Relaxed structures from a DFT study of N(CH3)2 adsorbed on Rh(111)

They can include metastable forms and reference structures, such as a clean host or a free molecule. Learned potentials proposed many of the starting structures, and made any amorphous part.

A slab (C2H6NRh64), relaxed in rev-vdW-DF2 with the first 32 atoms held:
73
Lattice="10.7803 0 0 -5.3901 9.336 0 0 0 22.5" pbc="T T F"
Rh 0 1.556 6
Rh 2.695 1.556 6
Rh 5.39 1.556 6
Rh 8.085 1.556 6
Rh -1.347 3.89 6
Rh 1.347 3.89 6
Rh 4.043 3.89 6
Rh 6.738 3.89 6
Rh -2.695 6.224 6
Rh 0 6.224 6
Rh 2.695 6.224 6
Rh 5.39 6.224 6
Rh -4.043 8.558 6
Rh -1.348 8.558 6
Rh 1.348 8.558 6
Rh 4.043 8.558 6
Rh 1.347 0.778 8.2
Rh 4.043 0.778 8.2
Rh 6.738 0.778 8.2
Rh 9.433 0.778 8.2
Rh 0 3.112 8.2
Rh 2.695 3.112 8.2
Rh 5.39 3.112 8.2
Rh 8.085 3.112 8.2
Rh -1.347 5.446 8.2
Rh 1.347 5.446 8.2
Rh 4.043 5.446 8.2
Rh 6.738 5.446 8.2
Rh -2.695 7.78 8.2
Rh 0 7.78 8.2
Rh 2.695 7.78 8.2
Rh 5.39 7.78 8.2
Rh -0.002 0.004 10.363
Rh 5.379 0.006 10.362
Rh 8.079 0.005 10.36
Rh 1.349 2.333 10.358
Rh 4.046 2.332 10.367
Rh 6.712 2.326 10.403
Rh 9.417 2.342 10.36
Rh -0.015 4.677 10.36
Rh 2.69 4.668 10.364
Rh 5.385 4.667 10.367
Rh 8.073 4.675 10.371
Rh -4.044 7.007 10.367
Rh -1.353 7.028 10.402
Rh 1.34 7.005 10.36
Rh 4.039 7.004 10.363
Rh -2.692 9.334 10.367
Rh -0.023 1.567 12.525
Rh 2.632 1.592 12.499
Rh 8.09 1.565 12.53
Rh -1.36 3.897 12.53
Rh 1.326 3.905 12.525
Rh 4.034 3.906 12.531
Rh 6.717 3.886 12.541
Rh -2.702 6.243 12.541
Rh -0.005 6.215 12.53
Rh 2.696 6.213 12.526
Rh 5.388 6.225 12.53
Rh 1.397 8.53 12.505
Rh -4.061 8.557 12.53
Rh 4.053 8.563 12.526
Rh 5.38 1.524 12.655
Rh -1.325 8.581 12.653
N 4.699 0.396 14.289
H 2.85 1.468 14.583
H 1.155 8.656 14.599
C 3.672 0.986 15.16
C 0.33 9.142 15.168
H 3.213 0.203 15.789
H 6.176 0.588 15.801
H 4.119 1.765 15.802
H -0.124 8.364 15.807

A slab (C2H6NRh64), relaxed in rev-vdW-DF2 with the first 32 atoms held:
73
Lattice="10.7803 0 0 -5.3901 9.336 0 0 0 22.5" pbc="T T F"
Rh 0 1.556 6
Rh 2.695 1.556 6
Rh 5.39 1.556 6
Rh 8.085 1.556 6
Rh -1.347 3.89 6
Rh 1.347 3.89 6
Rh 4.043 3.89 6
Rh 6.738 3.89 6
Rh -2.695 6.224 6
Rh 0 6.224 6
Rh 2.695 6.224 6
Rh 5.39 6.224 6
Rh -4.043 8.558 6
Rh -1.348 8.558 6
Rh 1.348 8.558 6
Rh 4.043 8.558 6
Rh 1.347 0.778 8.2
Rh 4.043 0.778 8.2
Rh 6.738 0.778 8.2
Rh 9.433 0.778 8.2
Rh 0 3.112 8.2
Rh 2.695 3.112 8.2
Rh 5.39 3.112 8.2
Rh 8.085 3.112 8.2
Rh -1.347 5.446 8.2
Rh 1.347 5.446 8.2
Rh 4.043 5.446 8.2
Rh 6.738 5.446 8.2
Rh -2.695 7.78 8.2
Rh 0 7.78 8.2
Rh 2.695 7.78 8.2
Rh 5.39 7.78 8.2
Rh 8.079 0.002 10.36
Rh 1.342 2.337 10.364
Rh 4.037 2.337 10.364
Rh 6.736 2.342 10.365
Rh 9.425 2.341 10.363
Rh -2.704 4.685 10.386
Rh -0.009 4.672 10.363
Rh 2.689 4.671 10.364
Rh 5.388 4.671 10.361
Rh -1.385 6.986 10.41
Rh 1.333 7.005 10.363
Rh 4.044 7.005 10.363
Rh 6.739 6.995 10.383
Rh -2.7 9.335 10.364
Rh -0.009 9.331 10.362
Rh 5.388 9.334 10.363
Rh -0.009 1.56 12.53
Rh 2.689 1.565 12.53
Rh 5.385 1.562 12.531
Rh 8.078 1.557 12.529
Rh -1.342 3.872 12.524
Rh 1.344 3.892 12.532
Rh 4.03 3.892 12.531
Rh 6.715 3.882 12.526
Rh 0.026 6.228 12.528
Rh 2.69 6.228 12.529
Rh 5.361 6.225 12.526
Rh -4.063 8.584 12.523
Rh -1.341 8.585 12.526
Rh 1.348 8.565 12.529
Rh 4.03 8.565 12.53
Rh -2.676 6.24 12.719
N -2.729 6.212 14.643
H -1.662 4.394 14.84
H -3.854 7.994 14.837
C -2.062 5.216 15.458
C -3.312 7.26 15.458
H -1.22 5.672 16.016
H -2.524 7.795 16.024
H 8.01 4.787 16.193
H 6.755 6.826 16.186
